Relaxed structures: Fm-3m RbH(100) on Fm-3m CsF(100)

1 cell of RbH(100) on 1 of CsF(100), with [01-1] along [011]; the film is strained by −0.2% and −0.2% in the plane and +0.2% along its normal. The learned potential PET-MAD placed the film on the substrate, for up to three pairs of terminations. DFT then relaxed up to 6 Å on each side of the interface, with the rest of the substrate held and the rest of the film rigid, and the same atoms of each slab alone.

The interface (7 Cs, 7 F, 7 H and 7 Rb atoms), relaxed in r2SCAN+rVV10:
28
Lattice="4.2077 0 0 0 4.2077 0 0 0 51.84" pbc="T T F"
Cs 4.205 0.002 6.502
F 2.099 2.104 6.613
F 4.207 0.008 9.446
Cs 2.111 2.112 9.516
Cs 0 0 12.505
F 2.104 2.104 12.505
F 0 0 15.48
Cs 2.104 2.104 15.48
Cs 0 0 18.456
F 2.104 2.104 18.456
F 0 0.012 21.43
Cs 2.107 2.114 21.462
Cs 0.004 0.042 24.433
F 2.11 2.146 24.525
Rb 2.123 2.142 27.404
H 0.02 0.035 27.484
Rb 0.028 0.06 30.425
H 2.132 2.162 30.402
H 0.026 0.072 33.387
Rb 2.13 2.176 33.387
Rb 0.026 0.072 36.374
H 2.13 2.176 36.374
H 0.026 0.072 39.361
Rb 2.13 2.176 39.361
Rb 0.035 0.081 42.345
H 2.127 2.178 42.36
H 0.02 0.069 45.253
Rb 2.128 2.175 45.329

The strained slab of Fm-3m RbH(100) alone (7 H and 7 Rb atoms), relaxed in r2SCAN+rVV10:
14
Lattice="4.2077 0 0 0 4.2077 0 0 0 32" pbc="T T F"
Rb 2.13 2.183 7.04
H 0.023 0.079 7.138
Rb 0.026 0.08 10.035
H 2.128 2.183 10.022
H 0.027 0.08 13.018
Rb 2.131 2.183 13.018
Rb 0.027 0.08 16.004
H 2.131 2.183 16.004
H 0.027 0.08 18.991
Rb 2.131 2.183 18.991
Rb 0.036 0.088 21.975
H 2.128 2.185 21.99
H 0.021 0.076 24.884
Rb 2.129 2.182 24.959
